Relaxed structures from a DFT study of gaseous GeO(OH)2; name: dihydroxooxogermanium

They can include metastable forms and fragments. An ion may have rearranged or come apart. Learned potentials proposed many of the starting structures.

The neutral form of GeO(OH)2 (1 Ge, 2 H and 3 O atoms, singlet), relaxed in ωB97X-D3(BJ):
6
pbc="F F F"
Ge -0.28 -0.032 -0.1
O -1.804 -0.207 -0.649
O 0.354 -0.348 1.491
H -0.333 -0.667 2.086
O 1.134 0.519 -0.955
H 0.929 0.735 -1.872

The cation of GeO(OH)2 (1 Ge, 2 H and 3 O atoms, charge +1, doublet), relaxed in ωB97X-D3(BJ):
6
pbc="F F F"
Ge 0.1 -0.344 -0.007
O 0.544 -1.953 0.491
O -0.291 0.867 1.11
H -0.261 0.669 2.059
O 0.074 -0.064 -1.672
H -0.166 0.824 -1.981

The anion of GeO(OH)2 (1 Ge, 2 H and 3 O atoms, charge -1, doublet), relaxed in ωB97X-D3(BJ):
6
pbc="F F F"
Ge -0.6 0.54 -0.224
O -1.753 -0.469 -0.944
O 0.126 -0.261 1.292
H -0.45 -1.014 1.464
O 1.01 0.788 -1.093
H 1.667 0.415 -0.495
